Relaxed structures from a DFT study of Pb on Si's site in Si3N4 (P63/m)

They can include metastable forms and reference structures, such as a clean host or a free molecule. Learned potentials proposed many of the starting structures, and made any amorphous part.

A periodic cell (N96PbSi71), relaxed in HSE06:
168
Lattice="0 -13.173 0 11.4082 -6.5865 0 -3.8027 6.5865 11.6245" pbc="T T T"
N 8.625 -15.341 0.732
Si 5.386 -14.695 0.717
Si 10.028 -14.327 0.733
N 5.203 -12.964 0.719
N 1.387 -11.162 0.732
N 8.964 -11.212 0.736
Si -0.212 -10.504 0.709
Si 7.394 -10.484 0.746
N -0.015 -8.797 0.721
N 7.619 -8.778 0.749
N 4.823 -8.749 0.737
Si 1.574 -8.133 0.747
Si 9.208 -8.107 0.722
Si 6.237 -7.745 0.744
N 9.029 -6.386 0.714
N 5.19 -4.612 0.741
N 1.009 -2.174 0.726
N 3.788 -2.211 0.715
Si 2.409 -1.15 0.719
N 1.308 -6.431 0.786
Si 3.586 -3.936 0.832
N 10.389 -17.599 2.146
Si 7.814 -15.847 2.178
N 6.224 -15.145 2.172
N 2.395 -13.377 2.172
N 9.991 -13.38 2.185
Si 5.183 -12.023 2.179
Si 9.814 -11.656 2.181
Si 2.22 -11.649 2.171
N 3.81 -10.977 2.175
N 6.581 -10.997 2.187
Si 4.015 -9.26 2.186
N 2.427 -8.564 2.194
N 10.035 -8.566 2.175
N 6.201 -6.79 2.193
Si 1.365 -5.449 2.214
Si 8.983 -5.439 2.163
Si 6.019 -5.066 2.198
N -0.002 -4.393 2.185
N 7.609 -4.391 2.189
Si 0.211 -2.678 2.18
N 2.783 -4.445 2.264
N 8.621 -15.349 3.63
Si 5.393 -14.7 3.628
Si 10.024 -14.331 3.633
N 5.21 -12.975 3.628
N 1.383 -11.2 3.617
N 8.979 -11.202 3.63
Si -0.207 -10.509 3.581
Si 7.392 -10.502 3.635
N -0.005 -8.792 3.625
N 4.817 -8.759 3.639
N 7.601 -8.788 3.64
Si 1.587 -8.116 3.647
Si 9.193 -8.116 3.622
Si 6.223 -7.742 3.642
N 9 -6.395 3.605
N 1.02 -2.174 3.629
N 3.801 -2.203 3.633
Si 2.424 -1.156 3.623
N 1.394 -6.395 3.665
N 5.184 -4.612 3.652
Si 3.594 -3.92 3.682
N -1.018 2.141 5
Si 5.182 -12.023 5.079
Si 2.217 -11.653 5.07
N 3.806 -10.978 5.072
N 6.585 -11.008 5.081
Si 4.011 -9.26 5.09
N 2.42 -8.562 5.102
N -1.413 -6.791 5.084
N 6.188 -6.792 5.09
Si 1.376 -5.437 5.107
Si 8.973 -5.45 5.055
Si -1.589 -5.062 5.078
Si 6.016 -5.069 5.099
N 0.003 -4.39 5.086
N 2.777 -4.414 5.118
N 7.607 -4.393 5.09
Si 0.213 -2.674 5.082
Si 7.816 -2.678 5.081
N -1.375 -1.977 5.075
N 6.233 -1.976 5.079
N 2.403 -0.205 5.072
Si -0.217 -10.523 6.432
N 8.614 -15.346 6.535
N 5.229 -12.97 6.53
N 1.388 -11.2 6.526
N 8.989 -11.164 6.518
Si 7.391 -10.504 6.528
N -0.015 -8.797 6.547
N 4.823 -8.755 6.536
N 7.59 -8.797 6.54
Si 9.179 -8.134 6.52
Si -1.395 -7.736 6.539
Si 6.225 -7.74 6.539
N 8.914 -6.432 6.483
N 5.164 -4.623 6.544
Si 3.594 -3.898 6.549
N 1.021 -2.162 6.53
N 3.818 -2.192 6.523
Si 5.407 -1.519 6.533
Si 2.436 -1.159 6.522
Si 1.582 -8.109 6.557
N 1.396 -6.379 6.565
N -1.16 2.076 7.709
N 3.849 -10.973 7.949
Si -2.529 1.1 7.93
Si 5.212 -12.021 7.981
N 6.613 -11.008 7.988
Si 4.024 -9.259 7.989
N 2.444 -8.54 8.001
N 6.191 -6.792 7.996
N -1.482 -6.74 7.963
Si 1.39 -5.388 7.991
Si 5.972 -5.071 8.003
Si -1.593 -5.017 7.973
N 0.003 -4.361 7.987
N 2.777 -4.361 7.993
N 7.552 -4.395 8.002
Si 7.815 -2.687 7.985
Si 0.214 -2.644 7.989
N 6.24 -1.964 7.993
N -1.376 -1.946 7.984
N 2.431 -0.219 7.968
Si 2.275 1.502 7.961
Si 7.407 -10.485 9.434
N 4.828 -8.766 9.447
N 7.608 -8.77 9.443
N 0.038 -8.465 9.443
Si 1.659 -7.995 9.449
Si 6.223 -7.741 9.448
Si -1.427 -7.624 9.441
N -2.407 -4.569 9.438
N 3.81 -2.182 9.448
N 1.017 -2.139 9.446
Si -2.209 -1.505 9.445
Si 5.399 -1.514 9.441
Si 2.436 -1.136 9.446
N -2.411 0.225 9.446
N 5.223 0.21 9.436
N 1.572 1.9 9.446
Pb -0.316 2.704 9.444
N -2.742 4.381 9.443
N 1.501 -6.286 9.453
N 5.134 -4.633 9.452
Si 3.575 -3.889 9.457
Si 5.212 -12.021 10.891
N 3.85 -10.973 10.937
N 6.613 -11.009 10.878
Si 4.024 -9.259 10.904
N 2.444 -8.539 10.896
N 6.191 -6.792 10.901
N -1.481 -6.74 10.919
Si 1.391 -5.387 10.914
Si 5.97 -5.072 10.9
Si -1.592 -5.018 10.903
N 0.004 -4.361 10.901
N 2.777 -4.36 10.922
N 7.551 -4.395 10.895
Si 7.815 -2.688 10.9
Si 0.214 -2.644 10.902
N 6.239 -1.965 10.888
N -1.376 -1.946 10.906
N 2.431 -0.219 10.922
Si 2.275 1.502 10.931
Si -2.53 1.1 10.963
N -1.16 2.076 11.18

A periodic cell (N96PbSi71, charge -2), relaxed in HSE06:
168
Lattice="0 -13.173 0 11.4082 -6.5865 0 -3.8027 6.5865 11.6245" pbc="T T T"
N 8.622 -15.339 0.712
Si 5.398 -14.69 0.724
Si 10.027 -14.326 0.721
N 5.21 -12.966 0.73
N 1.357 -11.229 0.721
N 8.979 -11.191 0.716
Si -0.216 -10.502 0.72
Si 7.385 -10.5 0.733
N 0 -8.779 0.715
N 4.82 -8.765 0.73
N 7.611 -8.786 0.729
Si 1.59 -8.109 0.729
Si 9.199 -8.104 0.732
Si 6.226 -7.751 0.724
N 1.397 -6.382 0.721
N 9.019 -6.379 0.726
N 5.173 -4.63 0.729
Si 3.595 -3.912 0.728
N 1.025 -2.17 0.727
N 3.807 -2.198 0.714
Si 2.432 -1.144 0.74
N 10.279 -17.482 2.137
Si 7.827 -15.852 2.167
N 6.253 -15.145 2.16
N 2.422 -13.401 2.203
N 9.976 -13.357 2.162
Si 5.158 -12.019 2.202
Si 2.169 -11.655 2.243
Si 9.82 -11.634 2.167
N 3.778 -10.98 2.164
N 6.58 -10.998 2.182
Si 4.006 -9.27 2.196
N 2.424 -8.545 2.176
N 10.046 -8.543 2.186
N 6.225 -6.801 2.17
Si 1.38 -5.433 2.175
Si 8.968 -5.417 2.171
Si 6.011 -5.087 2.174
N 0.006 -4.385 2.16
N 2.791 -4.433 2.174
N 7.584 -4.391 2.187
Si 0.225 -2.67 2.182
N 1.195 -11.183 3.508
N 8.614 -15.326 3.624
Si 5.434 -14.693 3.624
Si 9.998 -14.279 3.629
N 5.245 -12.987 3.624
N 9.005 -11.172 3.615
Si 7.396 -10.511 3.642
Si -0.267 -10.385 3.576
N 7.609 -8.785 3.628
N -0.022 -8.693 3.617
N 4.803 -8.718 3.622
Si 1.6 -8.1 3.642
Si 9.195 -8.11 3.64
Si 6.217 -7.755 3.628
N 1.41 -6.367 3.628
N 9.038 -6.365 3.639
N 5.178 -4.69 3.634
Si 3.618 -3.964 3.625
N 3.89 -2.284 3.562
N 1.06 -2.21 3.626
Si 2.544 -1.234 3.636
Si 5.125 -11.992 5.086
N 6.666 -11.068 5.084
N 3.897 -10.942 5.086
Si 3.999 -9.331 5.085
N 2.435 -8.511 5.084
N -1.459 -6.755 5.085
N 6.238 -6.81 5.085
Si 1.392 -5.437 5.086
Si 8.971 -5.388 5.085
Si 6.017 -5.103 5.085
Si -1.597 -5.033 5.085
N 0.01 -4.401 5.085
N 2.8 -4.425 5.087
N 7.583 -4.383 5.087
Si 0.243 -2.699 5.088
Si 7.827 -2.67 5.085
N -1.377 -2.018 5.087
N 6.248 -1.978 5.086
N 2.648 -0.425 5.088
Pb 0.612 0.447 5.087
N -1.13 2.365 5.085
N 8.614 -15.325 6.547
N 5.245 -12.987 6.548
Si 7.396 -10.512 6.528
N 7.609 -8.785 6.544
N 4.803 -8.717 6.547
Si 1.6 -8.1 6.527
Si 9.196 -8.111 6.534
Si 6.216 -7.755 6.541
Si -1.409 -7.692 6.542
N 1.411 -6.367 6.545
N 9.037 -6.365 6.532
N 5.178 -4.689 6.537
Si 3.617 -3.964 6.55
N 1.06 -2.211 6.549
Si 5.434 -1.52 6.548
Si 2.543 -1.234 6.539
N 9.005 -11.172 6.554
Si -0.267 -10.385 6.594
N -0.022 -8.693 6.55
N 3.89 -2.284 6.614
N 1.195 -11.183 6.667
Si 2.17 1.517 7.932
Si 5.16 -12.017 7.97
N 3.778 -10.98 8.009
N 6.58 -10.996 7.986
Si 4.005 -9.27 7.972
N 2.423 -8.546 7.991
N -1.43 -6.771 8.008
N 6.223 -6.799 8
Si 1.378 -5.434 7.999
Si 6.01 -5.086 7.995
Si -1.588 -5.047 8.005
N 0.006 -4.385 8.007
N 2.791 -4.433 8.003
N 7.583 -4.391 7.989
Si 0.225 -2.672 7.994
Si 7.827 -2.677 8.003
N -1.361 -1.956 7.989
N 6.253 -1.971 8.013
N 2.422 -0.229 7.973
Si -2.44 1.17 7.997
N -1.129 2.277 8.033
Si 7.388 -10.501 9.435
N 0.001 -8.782 9.448
N 4.818 -8.763 9.438
N 7.61 -8.784 9.445
Si 1.59 -8.109 9.439
Si 6.224 -7.75 9.443
N 5.172 -4.625 9.443
Si -2.208 -1.519 9.443
Si 5.398 -1.515 9.447
Si 2.429 -1.146 9.435
N -2.392 0.208 9.444
N 5.21 0.208 9.443
Si -0.213 2.67 9.448
Si -1.376 -7.738 9.452
N 1.399 -6.382 9.451
N -2.428 -4.604 9.451
Si 3.59 -3.911 9.45
N 1.025 -2.174 9.451
N 3.807 -2.198 9.463
N 1.358 1.938 9.456
N -2.784 4.422 9.457
Si 5.18 -12.015 10.891
N 3.797 -10.978 10.91
N 6.579 -10.993 10.885
Si 4.011 -9.262 10.888
N 2.428 -8.555 10.892
N -1.403 -6.79 10.902
N 6.197 -6.79 10.893
Si 1.371 -5.433 10.906
Si -1.601 -5.065 10.91
Si 6.013 -5.065 10.893
N -0.005 -4.389 10.894
N 2.779 -4.413 10.901
N 7.604 -4.387 10.892
Si 0.213 -2.675 10.903
Si 7.82 -2.668 10.903
N -1.371 -1.963 10.897
N 6.233 -1.966 10.905
N 2.402 -0.212 10.9
Si -2.422 1.158 10.897
Si 2.204 1.513 10.891
N -1.024 2.178 10.908

A periodic cell (N96PbSi71, charge -1, net moment 1 μB), relaxed in HSE06:
168
Lattice="0 -13.173 0 11.4082 -6.5865 0 -3.8027 6.5865 11.6245" pbc="T T T"
Si 5.378 -14.704 0.73
Si 10.064 -14.31 0.747
N 5.213 -12.97 0.726
N 1.423 -11.157 0.723
N 8.98 -11.249 0.731
Si -0.168 -10.489 0.722
Si 7.408 -10.533 0.741
N 0.028 -8.772 0.732
Si 1.619 -8.092 0.729
Si 9.204 -8.115 0.733
N 1.429 -6.365 0.734
N 9.045 -6.39 0.721
N 1.006 -2.166 0.721
N 3.756 -2.127 0.708
Si 2.384 -1.109 0.709
N 8.629 -15.258 0.758
N 4.829 -8.804 0.756
N 7.645 -8.839 0.801
Si 6.255 -7.818 0.756
Si 3.489 -3.827 0.812
N 5 -4.431 1.143
N 10.386 -17.574 2.151
Si 7.811 -15.832 2.179
N 6.237 -15.109 2.186
N 2.372 -13.367 2.172
N 10.039 -13.372 2.204
Si 5.188 -12.032 2.184
Si 9.801 -11.66 2.191
Si 2.225 -11.644 2.161
N 3.814 -10.988 2.196
N 6.592 -11.021 2.191
Si 4.017 -9.274 2.198
N 10.041 -8.555 2.187
N 2.44 -8.549 2.189
N 6.205 -6.8 2.194
Si 1.336 -5.427 2.2
Si 8.974 -5.424 2.159
N -0.036 -4.387 2.177
N 7.588 -4.383 2.199
N 2.648 -4.328 2.249
Si 0.21 -2.678 2.18
Si 5.983 -5.062 2.309
N 8.622 -15.345 3.638
Si 5.392 -14.695 3.634
Si 10.032 -14.333 3.643
N 5.201 -12.973 3.641
N 1.368 -11.196 3.586
N 8.964 -11.212 3.637
Si -0.22 -10.5 3.608
Si 7.385 -10.499 3.641
N 0.002 -8.787 3.633
N 4.826 -8.769 3.648
Si 1.592 -8.108 3.638
Si 9.195 -8.103 3.629
Si 6.226 -7.742 3.648
N 1.396 -6.385 3.644
N 9.007 -6.377 3.618
N 1.011 -2.166 3.627
N 3.805 -2.204 3.62
Si 2.425 -1.165 3.612
N 7.605 -8.786 3.654
Si 3.576 -3.919 3.657
N 5.146 -4.652 3.761
Si 2.206 -11.667 5.015
N -1.04 2.183 5.049
Si 5.173 -12.022 5.09
N 3.795 -10.98 5.074
N 6.577 -11.001 5.092
Si 4.013 -9.265 5.096
N 2.431 -8.552 5.089
N -1.409 -6.792 5.09
N 6.211 -6.804 5.111
Si 1.369 -5.43 5.094
Si 8.976 -5.431 5.072
Si -1.597 -5.068 5.081
N -0.011 -4.388 5.073
N 2.761 -4.404 5.115
N 7.595 -4.393 5.11
Si 0.209 -2.672 5.074
Si 7.811 -2.676 5.086
N -1.376 -1.966 5.081
N 6.228 -1.968 5.087
N 2.409 -0.215 5.055
Si 6.008 -5.083 5.161
N 1.343 -11.235 6.413
N 8.616 -15.339 6.533
N 5.207 -12.964 6.545
N 8.977 -11.197 6.526
Si -0.228 -10.502 6.508
Si 7.388 -10.504 6.541
N -0.001 -8.784 6.534
N 4.823 -8.765 6.546
N 7.61 -8.793 6.548
Si 1.589 -8.106 6.54
Si 9.197 -8.108 6.534
Si -1.384 -7.744 6.539
N 1.392 -6.385 6.54
N 9.005 -6.386 6.525
N 1.021 -2.176 6.521
N 3.803 -2.2 6.522
Si 5.393 -1.518 6.539
Si 2.425 -1.154 6.519
Si 6.234 -7.754 6.552
N 5.158 -4.631 6.59
Si 3.581 -3.914 6.556
Si 2.18 1.524 7.864
N -1.154 2.261 7.917
Si 5.172 -12.012 8.004
N 3.785 -10.971 7.979
N 6.588 -10.993 8
Si 4.007 -9.248 8.003
N 2.433 -8.522 7.989
N -1.436 -6.777 7.978
N 6.241 -6.789 7.99
Si 1.382 -5.444 7.996
Si -1.579 -5.055 7.967
Si 6.001 -5.078 8.021
N 0.009 -4.399 7.959
N 2.784 -4.433 8.004
N 7.571 -4.388 8.005
Si 0.214 -2.685 7.971
Si 7.816 -2.679 7.984
N -1.363 -1.963 7.981
N 6.24 -1.968 7.981
N 2.404 -0.214 7.974
Si -2.465 1.16 7.97
N 1.197 2.154 9.031
Si 7.438 -10.49 9.43
N 7.634 -8.773 9.445
N 4.827 -8.673 9.424
Si 1.575 -8.117 9.444
Si -1.42 -7.694 9.443
Si 6.262 -7.726 9.445
N -2.38 -4.571 9.412
N 3.844 -2.254 9.374
N 1.026 -2.217 9.413
Si -2.184 -1.506 9.442
Si 5.402 -1.528 9.435
Si 2.453 -1.231 9.412
N -2.371 0.221 9.436
N 5.242 0.197 9.444
Si -0.315 2.761 9.355
N -2.797 4.421 9.442
N -0.048 -8.712 9.45
N 1.408 -6.383 9.453
N 5.176 -4.664 9.475
Si 3.605 -3.946 9.451
Si 5.296 -12.011 10.894
N 6.737 -11.055 10.888
N 4.109 -10.85 10.902
Si 4.084 -9.187 10.903
N 2.429 -8.58 10.899
N 6.253 -6.794 10.908
N -1.471 -6.748 10.888
Si 1.386 -5.434 10.902
Si 6.035 -5.081 10.914
Si -1.581 -5.027 10.881
N 0.016 -4.386 10.892
N 2.792 -4.419 10.908
N 7.619 -4.39 10.902
Si 0.243 -2.671 10.897
Si 7.81 -2.674 10.894
N 6.223 -1.985 10.896
N -1.34 -1.945 10.898
N 2.498 -0.483 10.897
Si -2.393 1.17 10.898
Pb 2.099 1.607 10.899
N -1.002 2.212 10.896

A periodic cell (N96PbSi71), relaxed in HSE06:
168
Lattice="0 -13.173 0 11.4082 -6.5865 0 -3.8027 6.5865 11.6245" pbc="T T T"
Si 5.381 -14.698 0.733
Si 10.067 -14.301 0.744
N 5.219 -12.972 0.725
N 1.412 -11.17 0.725
N 8.982 -11.23 0.73
Si -0.17 -10.483 0.726
Si 7.405 -10.524 0.737
N 0.025 -8.768 0.731
N 4.826 -8.801 0.749
Si 1.618 -8.093 0.729
Si 9.202 -8.114 0.729
N 1.427 -6.367 0.733
N 9.035 -6.386 0.716
N 1.013 -2.17 0.722
N 3.771 -2.151 0.716
Si 2.394 -1.12 0.715
N 8.631 -15.258 0.755
N 7.63 -8.82 0.769
Si 6.239 -7.805 0.757
Si 3.488 -3.846 0.788
N 5.018 -4.543 1.009
N 10.382 -17.571 2.153
Si 7.812 -15.832 2.179
N 6.225 -15.132 2.183
N 2.379 -13.369 2.174
N 10.035 -13.366 2.2
Si 5.189 -12.028 2.185
Si 9.807 -11.652 2.19
Si 2.222 -11.647 2.169
N 3.812 -10.988 2.194
N 6.591 -11.014 2.187
Si 4.015 -9.274 2.196
N 2.438 -8.551 2.187
N 10.037 -8.554 2.182
N 6.203 -6.801 2.192
Si 1.346 -5.429 2.198
Si 8.977 -5.424 2.161
N -0.023 -4.384 2.178
N 7.582 -4.384 2.171
N 2.687 -4.348 2.234
Si 0.21 -2.674 2.179
Si 5.987 -5.073 2.286
N 8.621 -15.344 3.634
Si 5.389 -14.694 3.637
Si 10.03 -14.327 3.64
N 5.205 -12.971 3.639
N 1.366 -11.197 3.6
N 8.968 -11.206 3.636
Si -0.221 -10.496 3.611
Si 7.387 -10.499 3.639
N 0 -8.784 3.632
N 4.824 -8.769 3.646
N 7.605 -8.785 3.645
Si 1.591 -8.107 3.636
Si 9.194 -8.103 3.627
Si 6.225 -7.746 3.648
N 1.401 -6.384 3.643
N 9.004 -6.376 3.615
N 1.012 -2.167 3.628
N 3.799 -2.197 3.628
Si 2.419 -1.157 3.619
N 5.146 -4.633 3.717
Si 3.567 -3.908 3.663
Si 2.203 -11.658 5.036
Si 5.174 -12.019 5.089
N 3.793 -10.979 5.085
N 6.577 -10.998 5.09
Si 4.011 -9.263 5.094
N 2.428 -8.556 5.088
N -1.411 -6.79 5.088
N 6.201 -6.797 5.101
Si 1.368 -5.432 5.095
Si 8.973 -5.431 5.071
Si -1.598 -5.065 5.082
Si 6.004 -5.074 5.137
N -0.01 -4.389 5.078
N 2.762 -4.405 5.113
N 7.592 -4.39 5.093
Si 0.207 -2.673 5.076
Si 7.81 -2.673 5.085
N -1.376 -1.964 5.079
N 6.226 -1.967 5.087
N 2.398 -0.208 5.066
N -1.041 2.182 5.052
N 8.617 -15.341 6.533
N 5.204 -12.962 6.546
N 1.343 -11.218 6.454
N 8.975 -11.197 6.531
Si -0.236 -10.493 6.503
Si 7.388 -10.499 6.538
N -0.005 -8.781 6.533
N 4.821 -8.761 6.546
N 7.607 -8.787 6.543
Si 1.586 -8.108 6.537
Si 9.197 -8.107 6.532
Si -1.387 -7.739 6.537
Si 6.231 -7.746 6.546
N 1.4 -6.386 6.542
N 9.006 -6.383 6.524
N 1.02 -2.178 6.525
N 3.802 -2.198 6.529
Si 5.392 -1.516 6.54
Si 2.423 -1.158 6.52
N 5.162 -4.622 6.572
Si 3.582 -3.912 6.555
Si 2.185 1.514 7.885
N -1.115 2.24 7.932
Si 5.175 -12.011 8.001
N 3.78 -10.972 8.002
N 6.583 -10.987 7.999
Si 4.009 -9.246 7.999
N 2.422 -8.547 7.992
N -1.427 -6.781 7.982
N 6.235 -6.782 7.985
Si 1.384 -5.441 7.995
Si -1.582 -5.058 7.972
Si 6.006 -5.068 8.009
N 0.008 -4.4 7.968
N 2.785 -4.426 8.004
N 7.583 -4.385 7.997
Si 0.212 -2.686 7.973
Si 7.815 -2.674 7.985
N -1.365 -1.964 7.981
N 6.235 -1.967 7.985
N 2.401 -0.214 7.977
Si -2.456 1.158 7.971
N 1.215 2.043 9.162
Si 7.436 -10.484 9.428
N 7.631 -8.769 9.441
N -0.033 -8.736 9.447
N 4.829 -8.673 9.424
Si 1.578 -8.111 9.442
Si -1.409 -7.705 9.442
Si 6.265 -7.716 9.439
N -2.39 -4.584 9.42
N 1.023 -2.213 9.42
N 3.828 -2.233 9.405
Si -2.185 -1.507 9.44
Si 5.4 -1.527 9.438
Si 2.436 -1.219 9.412
N -2.376 0.22 9.436
N 5.233 0.201 9.446
Si -0.315 2.741 9.379
N -2.789 4.416 9.442
N 1.415 -6.385 9.454
N 5.179 -4.644 9.464
Si 3.601 -3.937 9.451
Si 5.312 -12.02 10.894
N 6.713 -11.028 10.889
N 4.094 -10.851 10.9
Si 4.09 -9.161 10.901
N 2.421 -8.608 10.899
N -1.448 -6.762 10.891
N 6.245 -6.786 10.904
Si 1.386 -5.432 10.901
Si 6.029 -5.07 10.909
Si -1.583 -5.039 10.886
N 0.013 -4.39 10.894
N 2.791 -4.418 10.906
N 7.615 -4.386 10.9
Si 0.232 -2.676 10.897
Si 7.814 -2.672 10.894
N 6.228 -1.977 10.896
N -1.346 -1.949 10.897
N 2.429 -0.411 10.897
Si -2.411 1.161 10.897
Pb 2.181 1.627 10.897
N -1.013 2.201 10.896

A periodic cell (N96PbSi71, charge -1, net moment 1 μB), relaxed in HSE06:
168
Lattice="0 -13.173 0 11.4082 -6.5865 0 -3.8027 6.5865 11.6245" pbc="T T T"
N 8.623 -15.344 0.709
Si 5.397 -14.691 0.724
Si 10.027 -14.327 0.72
N 5.206 -12.963 0.734
N 1.366 -11.226 0.73
N 8.981 -11.191 0.715
Si -0.213 -10.502 0.725
Si 7.39 -10.499 0.728
N 0.001 -8.78 0.717
N 4.82 -8.773 0.734
N 7.61 -8.786 0.731
Si 1.589 -8.105 0.724
Si 9.2 -8.103 0.731
Si 6.226 -7.752 0.723
N 1.397 -6.381 0.72
N 9.014 -6.378 0.725
N 5.176 -4.627 0.724
Si 3.596 -3.913 0.724
N 1.024 -2.171 0.728
N 3.807 -2.198 0.715
Si 2.43 -1.146 0.739
N 10.284 -17.487 2.14
Si 7.828 -15.853 2.165
N 6.254 -15.14 2.161
N 2.424 -13.402 2.205
N 9.975 -13.359 2.161
Si 5.172 -12.019 2.196
Si 9.822 -11.636 2.165
N 6.583 -10.996 2.181
Si 4 -9.264 2.191
N 2.425 -8.542 2.177
N 10.046 -8.543 2.185
N 6.213 -6.804 2.171
Si 1.38 -5.431 2.172
Si 8.968 -5.417 2.17
Si 6.009 -5.085 2.171
N 0.005 -4.385 2.164
N 2.791 -4.432 2.171
N 7.583 -4.393 2.179
Si 0.225 -2.671 2.181
Si 2.156 -11.664 2.253
N 3.782 -10.98 2.262
N 1.198 -11.181 3.524
N 8.613 -15.328 3.622
Si 5.433 -14.709 3.623
Si 9.995 -14.279 3.628
N 5.251 -12.985 3.626
N 9.003 -11.177 3.617
Si 7.407 -10.505 3.632
Si -0.27 -10.387 3.58
N 7.611 -8.784 3.63
N -0.024 -8.695 3.619
N 4.812 -8.736 3.628
Si 1.587 -8.094 3.633
Si 9.201 -8.108 3.638
Si 6.229 -7.749 3.627
N 1.412 -6.367 3.627
N 9.032 -6.366 3.638
N 5.177 -4.685 3.631
Si 3.615 -3.964 3.623
N 3.887 -2.281 3.564
N 1.058 -2.209 3.628
Si 2.538 -1.234 3.639
Si 5.211 -12.044 5.086
N 6.66 -11.052 5.085
N 3.894 -10.949 5.084
Si 4 -9.241 5.084
N 2.43 -8.512 5.084
N -1.46 -6.757 5.085
N 6.227 -6.81 5.084
Si 1.392 -5.436 5.086
Si 8.965 -5.388 5.084
Si 6.013 -5.097 5.083
Si -1.594 -5.037 5.086
N 0.01 -4.403 5.086
N 2.799 -4.424 5.086
N 7.579 -4.383 5.084
Si 0.242 -2.702 5.087
Si 7.831 -2.673 5.085
N -1.378 -2.021 5.086
N 6.249 -1.975 5.086
N 2.646 -0.413 5.088
Pb 0.59 0.433 5.087
N -1.134 2.362 5.085
N 8.613 -15.327 6.546
N 5.251 -12.985 6.546
Si 7.408 -10.506 6.538
N 7.611 -8.784 6.541
N -0.024 -8.695 6.547
N 4.812 -8.737 6.54
Si 1.588 -8.094 6.535
Si 9.201 -8.108 6.533
Si -1.413 -7.693 6.542
Si 6.229 -7.749 6.54
N 1.413 -6.366 6.544
N 9.032 -6.366 6.53
N 5.176 -4.685 6.535
Si 3.613 -3.963 6.548
N 1.058 -2.21 6.548
Si 5.432 -1.535 6.548
Si 2.538 -1.234 6.536
N 9.004 -11.177 6.554
Si -0.27 -10.387 6.59
N 3.887 -2.281 6.61
N 1.199 -11.18 6.65
N 3.782 -10.981 7.91
Si 2.156 1.508 7.922
Si 5.173 -12.019 7.977
N 6.584 -10.995 7.988
Si 4 -9.264 7.977
N 2.425 -8.542 7.99
N -1.43 -6.772 8.008
N 6.211 -6.803 7.995
Si 1.379 -5.432 8
Si -1.586 -5.05 8.008
Si 6.008 -5.084 7.994
N 0.006 -4.386 8.011
N 2.79 -4.431 8.001
N 7.582 -4.392 7.986
Si 0.224 -2.672 7.995
Si 7.828 -2.679 8.003
N -1.361 -1.956 7.987
N 6.253 -1.967 8.011
N 2.423 -0.23 7.971
Si -2.44 1.17 7.997
N -1.124 2.272 8.029
Si 7.394 -10.5 9.442
N 0.002 -8.782 9.446
N 4.819 -8.773 9.433
N 7.61 -8.784 9.442
Si 1.588 -8.105 9.443
Si 6.225 -7.752 9.443
N 5.172 -4.624 9.442
Si 3.591 -3.911 9.448
Si -2.207 -1.517 9.442
Si 5.396 -1.517 9.448
Si 2.428 -1.149 9.435
N -2.395 0.208 9.441
N 5.205 0.211 9.439
N 1.367 1.943 9.446
Si -0.211 2.671 9.444
Si -1.377 -7.739 9.452
N 1.398 -6.38 9.453
N -2.424 -4.604 9.455
N 1.024 -2.176 9.452
N 3.807 -2.198 9.461
N -2.783 4.42 9.456
Si 5.183 -12.015 10.892
N 3.798 -10.978 10.882
N 6.585 -10.997 10.889
Si 4.01 -9.262 10.888
N 2.429 -8.55 10.893
N -1.402 -6.792 10.903
N 6.193 -6.793 10.89
Si 1.374 -5.431 10.906
Si -1.599 -5.069 10.915
Si 6.014 -5.066 10.892
N -0.005 -4.389 10.92
N 2.78 -4.413 10.9
N 7.604 -4.387 10.892
Si 0.211 -2.675 10.902
Si 7.82 -2.668 10.903
N -1.37 -1.962 10.896
N 6.234 -1.963 10.904
N 2.397 -0.214 10.9
Si -2.421 1.159 10.895
Si 2.204 1.511 10.886
N -1.02 2.175 10.904
